Relaxed structures from a DFT study of Ga on Ru's site at the basal ⟨a⟩ edge dislocation in Ru (P63/mmc)

They can include metastable forms and reference structures, such as a clean host or a free molecule. Learned potentials proposed many of the starting structures, and made any amorphous part.

The defect in the dipole's cell (GaRu743), relaxed in PBEsol with the first 500 atoms held:
744
Lattice="41.8698 0 0 0.0729 25.5336 2.3305 0 0 9.3219" pbc="T T T"
Ru 9.901 5.577 0.554
Ru 4.471 1.298 0.74
Ru 15.733 1.311 0.733
Ru 7.262 1.406 0.698
Ru 10.095 1.443 0.69
Ru 12.938 1.419 0.696
Ru 4.173 5.471 0.749
Ru 16.022 5.474 0.738
Ru 7.103 5.578 0.681
Ru 13.245 5.621 0.669
Ru 21.319 1.009 0.784
Ru 40.768 1.008 0.784
Ru 1.676 1.15 0.764
Ru 18.534 1.159 0.763
Ru 26.981 4.971 0.786
Ru 35.134 4.976 0.785
Ru 24.264 5.072 0.781
Ru 37.849 5.077 0.781
Ru 21.541 5.201 0.775
Ru 40.57 5.202 0.775
Ru 1.43 5.335 0.768
Ru 18.815 5.339 0.767
Ru 8.628 3.496 1.405
Ru 11.547 3.532 1.365
Ru 0.19 3.17 1.537
Ru 20.036 3.173 1.536
Ru 2.963 3.311 1.514
Ru 17.249 3.324 1.504
Ru 5.788 3.47 1.456
Ru 14.428 3.473 1.461
Ru 31.063 7.032 1.546
Ru 25.691 7.139 1.548
Ru 28.376 7.061 1.546
Ru 33.751 7.065 1.547
Ru 36.436 7.144 1.549
Ru 23.187 11.537 1.545
Ru 38.963 11.541 1.546
Ru 22.799 3.031 1.552
Ru 39.3 3.033 1.553
Ru 23.013 7.254 1.551
Ru 39.115 7.257 1.551
Ru 20.35 7.39 1.56
Ru 41.782 7.389 1.557
Ru 2.553 7.53 1.575
Ru 17.712 7.539 1.58
Ru 5.15 7.698 1.622
Ru 15.136 7.723 1.636
Ru 20.576 11.691 1.563
Ru 41.578 11.687 1.561
Ru 2.316 11.837 1.58
Ru 17.971 11.848 1.583
Ru 4.92 11.984 1.602
Ru 15.368 11.998 1.605
Ru 7.533 12.089 1.621
Ru 10.146 12.115 1.636
Ru 12.755 12.094 1.623
Ru 20.738 16.004 1.55
Ru 41.43 16 1.55
Ru 2.19 16.139 1.56
Ru 18.112 16.15 1.561
Ru 4.835 16.262 1.568
Ru 7.493 16.35 1.574
Ru 15.468 16.273 1.569
Ru 10.153 16.38 1.577
Ru 12.812 16.356 1.575
Ru 7.663 7.888 1.708
Ru 12.62 7.874 1.74
Ru 10.159 7.818 1.769
Ru 11.422 5.6 2.842
Ru 8.68 5.588 2.918
Ru 8.665 1.425 3.028
Ru 11.523 1.447 3.008
Ru 14.332 1.374 3.049
Ru 5.598 5.536 3.048
Ru 0.287 1.079 3.105
Ru 19.927 1.083 3.104
Ru 3.072 1.224 3.084
Ru 17.135 1.235 3.081
Ru 5.876 1.366 3.051
Ru 28.34 4.937 3.118
Ru 33.775 4.941 3.117
Ru 25.622 5.018 3.114
Ru 36.492 5.023 3.114
Ru 22.904 5.135 3.109
Ru 39.209 5.138 3.109
Ru 0.062 5.268 3.103
Ru 20.179 5.269 3.102
Ru 2.804 5.402 3.094
Ru 17.424 5.408 3.087
Ru 14.637 5.551 3.055
Ru 28.409 9.181 3.082
Ru 31.069 9.156 3.08
Ru 33.728 9.185 3.083
Ru 25.753 9.265 3.088
Ru 36.386 9.271 3.089
Ru 23.11 9.389 3.096
Ru 39.031 9.393 3.096
Ru 20.483 9.535 3.108
Ru 41.662 9.532 3.106
Ru 2.405 9.682 3.123
Ru 17.877 9.694 3.126
Ru 20.646 13.848 3.094
Ru 41.514 13.845 3.095
Ru 2.259 13.991 3.11
Ru 18.035 14.002 3.112
Ru 4.883 14.128 3.126
Ru 15.413 14.139 3.127
Ru 7.516 14.218 3.138
Ru 12.781 14.225 3.141
Ru 10.149 14.255 3.145
Ru 2.106 18.274 3.105
Ru 18.208 18.285 3.106
Ru 4.784 18.389 3.108
Ru 15.529 18.399 3.109
Ru 7.47 18.469 3.11
Ru 10.157 18.503 3.111
Ru 12.845 18.476 3.11
Ru 1.918 22.499 3.104
Ru 18.419 22.509 3.104
Ru 4.67 22.621 3.091
Ru 15.664 22.633 3.09
Ru 7.418 22.709 3.08
Ru 10.166 22.745 3.076
Ru 12.916 22.717 3.08
Ru 4.992 9.849 3.151
Ru 15.295 9.866 3.158
Ru 7.577 9.971 3.202
Ru 10.145 9.992 3.228
Ru 12.716 9.982 3.209
Ru 10.095 3.496 3.707
Ru 12.965 3.523 3.729
Ru 4.374 3.387 3.818
Ru 15.847 3.402 3.819
Ru 7.219 3.535 3.766
Ru 6.004 24.78 3.836
Ru 14.339 24.794 3.835
Ru 8.776 24.852 3.818
Ru 11.563 24.857 3.816
Ru 24.178 2.965 3.89
Ru 37.924 2.969 3.89
Ru 21.42 3.101 3.875
Ru 40.679 3.101 3.876
Ru 1.574 3.241 3.858
Ru 18.645 3.248 3.851
Ru 29.719 7.038 3.877
Ru 32.407 7.041 3.877
Ru 27.032 7.095 3.877
Ru 35.094 7.098 3.878
Ru 24.351 7.192 3.88
Ru 37.776 7.198 3.88
Ru 21.679 7.32 3.885
Ru 40.451 7.322 3.884
Ru 1.236 7.458 3.894
Ru 19.028 7.463 3.896
Ru 3.858 7.61 3.922
Ru 16.419 7.627 3.931
Ru 24.496 11.463 3.868
Ru 37.652 11.47 3.869
Ru 21.881 11.614 3.884
Ru 40.271 11.614 3.884
Ru 1.012 11.762 3.901
Ru 19.273 11.769 3.903
Ru 3.618 11.914 3.922
Ru 16.671 11.926 3.925
Ru 6.225 12.043 3.942
Ru 14.065 12.057 3.946
Ru 0.873 16.07 3.886
Ru 19.427 16.079 3.886
Ru 3.511 16.205 3.895
Ru 16.792 16.215 3.895
Ru 6.163 16.311 3.901
Ru 14.141 16.321 3.902
Ru 8.823 16.374 3.906
Ru 11.482 16.376 3.906
Ru 0.649 20.329 3.881
Ru 19.677 20.339 3.882
Ru 3.369 20.455 3.876
Ru 16.955 20.466 3.876
Ru 6.086 20.557 3.871
Ru 8.803 20.618 3.868
Ru 11.521 20.618 3.868
Ru 14.239 20.567 3.871
Ru 0.451 24.524 3.873
Ru 19.899 24.53 3.872
Ru 3.228 24.663 3.855
Ru 17.116 24.674 3.852
Ru 6.408 7.809 3.983
Ru 13.884 7.835 4.021
Ru 8.841 12.116 3.961
Ru 11.449 12.112 3.962
Ru 8.9 7.882 4.086
Ru 11.399 7.853 4.086
Ru 10.269 5.571 5.209
Ru 13.051 5.58 5.301
Ru 21.319 1.009 5.445
Ru 40.768 1.008 5.445
Ru 1.677 1.151 5.426
Ru 18.533 1.158 5.423
Ru 4.471 1.296 5.399
Ru 15.732 1.314 5.398
Ru 7.263 1.408 5.362
Ru 10.099 1.441 5.35
Ru 12.938 1.415 5.354
Ru 26.981 4.971 5.446
Ru 35.133 4.976 5.447
Ru 24.264 5.072 5.442
Ru 37.85 5.078 5.442
Ru 21.542 5.2 5.436
Ru 40.57 5.203 5.437
Ru 1.424 5.335 5.429
Ru 18.805 5.34 5.428
Ru 4.2 5.466 5.408
Ru 16.055 5.485 5.403
Ru 6.974 5.611 5.356
Ru 27.08 9.217 5.416
Ru 29.738 9.161 5.411
Ru 32.398 9.161 5.412
Ru 35.058 9.222 5.416
Ru 24.429 9.324 5.422
Ru 37.711 9.328 5.423
Ru 21.794 9.461 5.431
Ru 40.349 9.462 5.431
Ru 1.101 9.605 5.444
Ru 19.177 9.613 5.447
Ru 21.949 13.77 5.415
Ru 40.21 13.77 5.416
Ru 0.951 13.918 5.433
Ru 19.341 13.926 5.434
Ru 3.57 14.062 5.449
Ru 0.77 18.21 5.434
Ru 19.542 18.219 5.433
Ru 3.444 18.335 5.437
Ru 16.87 18.346 5.438
Ru 6.126 18.435 5.439
Ru 14.188 18.442 5.44
Ru 8.813 18.493 5.441
Ru 11.502 18.498 5.441
Ru 0.54 22.431 5.442
Ru 19.799 22.439 5.442
Ru 3.295 22.563 5.428
Ru 17.041 22.574 5.428
Ru 6.044 22.671 5.416
Ru 8.793 22.734 5.408
Ru 11.54 22.739 5.406
Ru 14.29 22.681 5.415
Ru 3.703 9.761 5.466
Ru 16.585 9.782 5.469
Ru 6.28 9.925 5.505
Ru 14.003 9.938 5.516
Ru 16.725 14.076 5.45
Ru 6.198 14.183 5.463
Ru 8.833 14.246 5.474
Ru 14.098 14.19 5.466
Ru 11.465 14.251 5.474
Ru 8.864 9.995 5.552
Ru 11.425 9.997 5.553
Ru 8.654 3.524 6.037
Ru 5.778 3.46 6.131
Ru 11.563 3.492 6.06
Ru 14.411 3.491 6.104
Ru 10.173 24.868 6.145
Ru 22.8 3.03 6.213
Ru 39.301 3.033 6.214
Ru 0.189 3.17 6.199
Ru 20.034 3.174 6.195
Ru 2.968 3.313 6.171
Ru 17.253 3.323 6.17
Ru 31.063 7.032 6.207
Ru 25.691 7.139 6.209
Ru 28.375 7.061 6.207
Ru 33.75 7.065 6.208
Ru 36.436 7.144 6.209
Ru 23.013 7.254 6.212
Ru 39.115 7.258 6.212
Ru 20.35 7.39 6.219
Ru 41.782 7.389 6.219
Ru 2.556 7.528 6.234
Ru 17.717 7.541 6.242
Ru 23.187 11.538 6.206
Ru 38.963 11.541 6.207
Ru 20.576 11.691 6.224
Ru 41.578 11.687 6.222
Ru 2.316 11.837 6.241
Ru 17.971 11.849 6.244
Ru 20.739 16.005 6.21
Ru 41.43 15.999 6.211
Ru 2.19 16.139 6.221
Ru 18.112 16.15 6.222
Ru 4.835 16.262 6.229
Ru 7.493 16.349 6.235
Ru 15.468 16.273 6.23
Ru 10.152 16.38 6.238
Ru 12.812 16.356 6.235
Ru 2.01 20.394 6.209
Ru 18.316 20.404 6.209
Ru 4.727 20.509 6.204
Ru 15.597 20.52 6.204
Ru 7.445 20.594 6.2
Ru 10.162 20.626 6.198
Ru 12.879 20.6 6.2
Ru 21.291 24.456 6.213
Ru 40.931 24.453 6.213
Ru 1.84 24.595 6.194
Ru 18.507 24.604 6.193
Ru 4.617 24.726 6.174
Ru 15.727 24.736 6.174
Ru 7.388 24.823 6.159
Ru 12.949 24.831 6.153
Ru 5.148 7.696 6.282
Ru 15.139 7.734 6.302
Ru 4.92 11.984 6.263
Ru 15.369 11.998 6.266
Ru 7.533 12.088 6.28
Ru 10.145 12.115 6.297
Ru 12.755 12.094 6.286
Ru 10.139 7.82 6.431
Ru 7.669 7.877 6.381
Ru 12.633 7.89 6.387
Ru 8.727 5.606 7.514
Ru 11.46 5.591 7.553
Ru 3.073 1.223 7.745
Ru 17.135 1.237 7.741
Ru 5.872 1.363 7.715
Ru 8.673 1.441 7.674
Ru 11.529 1.432 7.689
Ru 14.325 1.382 7.705
Ru 5.578 5.539 7.727
Ru 14.614 5.551 7.693
Ru 28.409 9.181 7.743
Ru 31.068 9.156 7.74
Ru 33.728 9.184 7.744
Ru 25.753 9.266 7.749
Ru 7.418 22.709 7.742
Ru 10.167 22.744 7.737
Ru 12.915 22.716 7.74
Ru 0.286 1.079 7.766
Ru 19.926 1.083 7.765
Ru 28.34 4.937 7.779
Ru 33.775 4.941 7.779
Ru 25.622 5.018 7.775
Ru 36.492 5.023 7.775
Ru 22.904 5.135 7.77
Ru 39.209 5.138 7.77
Ru 0.06 5.268 7.764
Ru 20.178 5.269 7.763
Ru 2.807 5.401 7.752
Ru 17.427 5.41 7.752
Ru 36.386 9.271 7.75
Ru 23.109 9.389 7.757
Ru 39.031 9.393 7.757
Ru 20.483 9.535 7.768
Ru 41.662 9.532 7.768
Ru 2.405 9.682 7.783
Ru 17.878 9.694 7.788
Ru 4.992 9.846 7.812
Ru 15.296 9.871 7.82
Ru 20.646 13.849 7.755
Ru 41.515 13.844 7.756
Ru 2.259 13.991 7.771
Ru 18.035 14.002 7.772
Ru 4.883 14.127 7.786
Ru 15.413 14.14 7.789
Ru 7.516 14.219 7.8
Ru 12.781 14.225 7.801
Ru 10.149 14.255 7.806
Ru 2.105 18.275 7.767
Ru 18.207 18.285 7.767
Ru 4.785 18.389 7.769
Ru 15.53 18.399 7.77
Ru 7.469 18.47 7.771
Ru 10.158 18.503 7.772
Ru 12.845 18.476 7.771
Ru 1.919 22.499 7.765
Ru 18.419 22.508 7.765
Ru 4.671 22.622 7.751
Ru 15.664 22.633 7.752
Ru 7.572 9.978 7.861
Ru 10.147 9.992 7.889
Ru 12.711 9.979 7.872
Ru 7.233 3.523 8.403
Ru 10.09 3.501 8.373
Ru 12.978 3.547 8.415
Ru 21.419 3.101 8.536
Ru 40.678 3.101 8.538
Ru 1.576 3.241 8.517
Ru 18.647 3.249 8.515
Ru 4.365 3.387 8.488
Ru 15.836 3.402 8.469
Ru 29.719 7.039 8.538
Ru 32.407 7.04 8.538
Ru 27.032 7.094 8.539
Ru 35.094 7.1 8.539
Ru 24.351 7.193 8.541
Ru 37.776 7.197 8.541
Ru 21.679 7.32 8.545
Ru 40.451 7.322 8.545
Ru 24.496 11.464 8.529
Ru 37.652 11.469 8.53
Ru 21.881 11.613 8.545
Ru 40.271 11.614 8.545
Ru 0.873 16.071 8.547
Ru 19.428 16.078 8.547
Ru 0.649 20.33 8.542
Ru 19.678 20.338 8.543
Ru 3.37 20.455 8.537
Ru 16.956 20.466 8.537
Ru 6.086 20.557 8.532
Ru 8.803 20.615 8.529
Ru 11.521 20.622 8.529
Ru 14.238 20.566 8.532
Ru 0.45 24.524 8.534
Ru 19.899 24.531 8.533
Ru 3.229 24.663 8.515
Ru 17.116 24.675 8.513
Ru 6.003 24.781 8.498
Ru 8.778 24.85 8.479
Ru 14.338 24.793 8.495
Ru 11.565 24.858 8.479
Ru 24.178 2.964 8.551
Ru 37.923 2.969 8.551
Ru 1.237 7.458 8.554
Ru 19.03 7.463 8.559
Ru 3.858 7.607 8.583
Ru 16.42 7.631 8.595
Ru 1.012 11.762 8.562
Ru 19.273 11.769 8.564
Ru 3.618 11.912 8.583
Ru 16.671 11.928 8.587
Ru 6.224 12.047 8.604
Ru 8.841 12.112 8.62
Ru 11.449 12.118 8.625
Ru 14.064 12.053 8.607
Ru 3.511 16.204 8.556
Ru 16.792 16.216 8.557
Ru 6.163 16.312 8.562
Ru 14.141 16.32 8.564
Ru 8.823 16.373 8.567
Ru 11.483 16.377 8.567
Ru 6.411 7.811 8.66
Ru 13.888 7.837 8.66
Ru 8.905 7.877 8.739
Ru 11.405 7.865 8.753
Ru 27.08 9.218 10.076
Ru 29.738 9.159 10.072
Ru 32.398 9.162 10.073
Ru 35.058 9.221 10.077
Ru 24.429 9.323 10.083
Ru 37.71 9.328 10.084
Ru 21.794 9.461 10.093
Ru 40.349 9.461 10.092
Ru 1.102 9.605 10.105
Ru 19.177 9.613 10.107
Ru 3.701 9.763 10.126
Ru 16.581 9.779 10.133
Ru 21.949 13.771 10.076
Ru 40.21 13.77 10.077
Ru 0.951 13.918 10.094
Ru 19.341 13.926 10.095
Ru 3.57 14.063 10.11
Ru 16.725 14.075 10.112
Ru 6.198 14.181 10.124
Ru 8.833 14.248 10.134
Ru 11.465 14.249 10.136
Ru 14.098 14.192 10.126
Ru 0.77 18.21 10.094
Ru 19.542 18.219 10.095
Ru 3.444 18.335 10.098
Ru 16.87 18.346 10.099
Ru 6.126 18.434 10.101
Ru 14.188 18.444 10.101
Ru 8.813 18.495 10.102
Ru 11.502 18.497 10.102
Ru 0.54 22.431 10.102
Ru 19.8 22.439 10.104
Ru 3.295 22.563 10.089
Ru 17.041 22.575 10.089
Ru 6.044 22.671 10.077
Ru 8.793 22.735 10.068
Ru 11.541 22.739 10.069
Ru 14.289 22.68 10.076
Ru 6.283 9.923 10.167
Ru 14.004 9.938 10.177
Ru 8.863 10.001 10.21
Ru 11.424 9.991 10.218
Ru 4.617 24.724 10.837
Ru 15.725 24.739 10.833
Ru 7.392 24.823 10.816
Ru 12.953 24.833 10.817
Ru 10.167 24.869 10.807
Ru 2.01 20.394 10.87
Ru 18.316 20.404 10.87
Ru 4.728 20.509 10.865
Ru 15.597 20.52 10.865
Ru 7.445 20.593 10.861
Ru 10.162 20.626 10.859
Ru 12.88 20.6 10.861
Ru 21.292 24.456 10.874
Ru 40.932 24.453 10.874
Ru 1.84 24.595 10.855
Ru 18.506 24.604 10.854
Ru 29.664 0.644 0.814
Ru 26.88 0.743 0.808
Ru 32.429 0.65 0.814
Ru 35.216 0.753 0.807
Ru 24.097 0.873 0.797
Ru 37.994 0.877 0.796
Ru 29.7 4.909 0.785
Ru 32.414 4.912 0.785
Ru 28.438 11.307 1.525
Ru 31.072 11.276 1.522
Ru 33.708 11.31 1.526
Ru 25.807 11.401 1.534
Ru 36.34 11.409 1.536
Ru 31.075 15.521 1.477
Ru 33.655 15.55 1.497
Ru 28.506 15.554 1.49
Ru 25.931 15.687 1.523
Ru 36.228 15.701 1.525
Ru 23.346 15.85 1.54
Ru 38.817 15.852 1.542
Ru 28.309 2.81 1.568
Ru 31.05 2.762 1.571
Ru 33.794 2.816 1.567
Ru 25.557 2.906 1.561
Ru 36.546 2.913 1.561
Ru 31.071 17.687 2.935
Ru 31.078 13.403 3.048
Ru 28.61 17.655 3.002
Ru 33.545 17.674 2.994
Ru 31.042 0.633 3.143
Ru 28.277 0.675 3.143
Ru 33.823 0.688 3.14
Ru 25.489 0.804 3.133
Ru 36.604 0.811 3.132
Ru 22.706 0.942 3.121
Ru 39.383 0.943 3.12
Ru 31.057 4.905 3.114
Ru 28.463 13.439 3.054
Ru 33.691 13.445 3.058
Ru 25.854 13.544 3.064
Ru 36.301 13.552 3.066
Ru 23.252 13.694 3.079
Ru 38.904 13.697 3.081
Ru 26.09 17.834 3.051
Ru 36.075 17.852 3.058
Ru 23.503 18.004 3.087
Ru 38.671 18.007 3.091
Ru 20.869 18.147 3.1
Ru 41.312 18.14 3.101
Ru 23.937 22.226 3.134
Ru 38.278 22.228 3.134
Ru 21.173 22.369 3.117
Ru 41.038 22.365 3.115
Ru 29.608 21.954 3.2
Ru 32.638 21.964 3.211
Ru 26.746 22.093 3.162
Ru 35.481 22.1 3.155
Ru 29.795 15.521 3.804
Ru 32.363 15.529 3.806
Ru 27.217 15.604 3.836
Ru 34.941 15.617 3.842
Ru 26.936 2.849 3.895
Ru 29.68 2.78 3.899
Ru 32.421 2.784 3.897
Ru 35.168 2.858 3.894
Ru 27.121 11.345 3.86
Ru 29.755 11.283 3.852
Ru 32.39 11.285 3.853
Ru 35.025 11.35 3.862
Ru 24.642 15.769 3.862
Ru 37.518 15.778 3.864
Ru 22.045 15.928 3.876
Ru 40.121 15.927 3.878
Ru 34.368 19.92 3.949
Ru 25.139 20.071 3.901
Ru 37.063 20.075 3.898
Ru 22.387 20.201 3.89
Ru 39.813 20.198 3.889
Ru 31.115 24 3.941
Ru 28.285 24.103 3.92
Ru 33.958 24.118 3.916
Ru 25.464 24.245 3.901
Ru 36.764 24.252 3.901
Ru 22.676 24.388 3.888
Ru 39.549 24.387 3.887
Ru 27.87 19.926 3.951
Ga 31.114 19.901 4.084
Ru 29.856 17.614 5.303
Ru 32.307 17.628 5.296
Ru 27.351 17.738 5.35
Ru 29.7 4.908 5.446
Ru 32.414 4.908 5.445
Ru 29.769 13.408 5.377
Ru 32.385 13.411 5.377
Ru 27.156 13.482 5.388
Ru 34.997 13.494 5.391
Ru 24.553 13.618 5.402
Ru 37.602 13.623 5.403
Ru 34.811 17.758 5.377
Ru 24.808 17.926 5.406
Ru 37.364 17.932 5.412
Ru 22.191 18.076 5.425
Ru 39.988 18.074 5.427
Ru 29.665 0.644 5.476
Ru 26.884 0.737 5.468
Ru 32.432 0.65 5.474
Ru 35.214 0.751 5.467
Ru 24.098 0.872 5.457
Ru 37.994 0.877 5.457
Ru 28.171 22.007 5.514
Ru 34.067 22.023 5.498
Ru 25.331 22.157 5.477
Ru 36.885 22.162 5.478
Ru 22.554 22.298 5.455
Ru 39.66 22.296 5.452
Ru 31.109 21.919 5.571
Ru 31.082 15.503 6.133
Ru 28.508 15.553 6.144
Ru 28.309 2.807 6.228
Ru 31.051 2.77 6.232
Ru 33.794 2.815 6.228
Ru 25.558 2.905 6.221
Ru 36.546 2.913 6.221
Ru 28.437 11.305 6.186
Ru 31.073 11.274 6.183
Ru 33.709 11.311 6.187
Ru 25.807 11.401 6.195
Ru 36.34 11.407 6.197
Ru 33.647 15.568 6.151
Ru 25.932 15.685 6.185
Ru 36.228 15.697 6.188
Ru 23.346 15.85 6.2
Ru 38.817 15.853 6.202
Ru 23.75 20.133 6.225
Ru 38.451 20.133 6.223
Ru 21.031 20.269 6.216
Ru 41.168 20.263 6.216
Ru 26.874 24.163 6.239
Ru 35.362 24.174 6.24
Ru 24.068 24.316 6.225
Ru 38.159 24.319 6.225
Ru 32.951 19.87 6.333
Ru 26.518 20.007 6.256
Ru 35.685 20.013 6.254
Ru 29.702 24.036 6.274
Ru 32.532 24.066 6.251
Ru 29.264 19.842 6.354
Ru 31.043 17.653 7.605
Ru 28.461 13.436 7.713
Ru 31.076 13.401 7.706
Ru 33.692 13.44 7.715
Ru 25.853 13.543 7.725
Ru 36.3 13.553 7.728
Ru 23.252 13.694 7.74
Ru 38.905 13.697 7.742
Ru 28.597 17.636 7.659
Ru 33.551 17.648 7.672
Ru 26.087 17.834 7.714
Ru 36.068 17.851 7.722
Ru 23.502 18.004 7.747
Ru 38.673 18.005 7.749
Ru 31.046 0.634 7.808
Ru 28.274 0.683 7.799
Ru 33.82 0.697 7.803
Ru 25.489 0.806 7.793
Ru 36.606 0.815 7.791
Ru 22.706 0.941 7.781
Ru 39.383 0.942 7.781
Ru 31.057 4.901 7.776
Ru 20.869 18.147 7.761
Ru 41.312 18.141 7.762
Ru 32.62 21.975 7.847
Ru 26.742 22.086 7.824
Ru 35.476 22.09 7.828
Ru 23.942 22.226 7.795
Ru 38.276 22.229 7.791
Ru 21.172 22.369 7.778
Ru 41.038 22.364 7.778
Ru 29.678 21.888 7.887
Ru 27.121 11.346 8.521
Ru 29.755 11.282 8.515
Ru 32.39 11.284 8.515
Ru 35.025 11.353 8.522
Ru 29.794 15.516 8.468
Ru 32.358 15.521 8.47
Ru 27.213 15.6 8.501
Ru 34.938 15.617 8.503
Ru 24.641 15.769 8.523
Ru 37.52 15.776 8.526
Ru 22.045 15.928 8.538
Ru 40.12 15.926 8.539
Ru 39.804 20.199 8.549
Ru 22.677 24.387 8.548
Ru 39.548 24.388 8.548
Ru 29.68 2.78 8.561
Ru 32.422 2.784 8.561
Ru 26.935 2.852 8.555
Ru 35.17 2.86 8.555
Ru 27.91 19.936 8.614
Ru 34.196 19.976 8.616
Ru 25.138 20.07 8.565
Ru 37.088 20.068 8.562
Ru 22.389 20.202 8.55
Ru 31.119 24.022 8.605
Ru 28.3 24.086 8.577
Ru 33.953 24.116 8.578
Ru 25.466 24.243 8.563
Ru 36.764 24.25 8.561
Ru 31.445 19.871 8.718
Ru 29.865 17.635 9.934
Ru 29.77 13.411 10.041
Ru 32.383 13.418 10.043
Ru 32.296 17.62 9.966
Ru 27.354 17.739 10.015
Ru 34.804 17.753 10.015
Ru 27.157 13.483 10.051
Ru 34.998 13.487 10.051
Ru 24.553 13.618 10.063
Ru 37.602 13.625 10.065
Ru 24.809 17.927 10.065
Ru 37.364 17.936 10.072
Ru 22.191 18.076 10.086
Ru 39.986 18.073 10.089
Ru 25.336 22.157 10.14
Ru 36.885 22.16 10.134
Ru 22.554 22.298 10.115
Ru 39.659 22.297 10.114
Ru 31.115 21.896 10.244
Ru 28.16 22.012 10.172
Ru 34.066 22.047 10.179
Ru 26.521 20.007 10.917
Ru 35.684 20.011 10.899
Ru 23.75 20.134 10.885
Ru 38.449 20.135 10.886
Ru 21.032 20.269 10.877
Ru 41.167 20.263 10.876
Ru 29.699 24.052 10.917
Ru 32.527 24.052 10.92
Ru 26.87 24.172 10.9
Ru 35.367 24.188 10.901
Ru 24.068 24.316 10.886
Ru 38.158 24.32 10.885
Ru 29.287 19.851 10.98
Ru 32.917 19.876 10.964
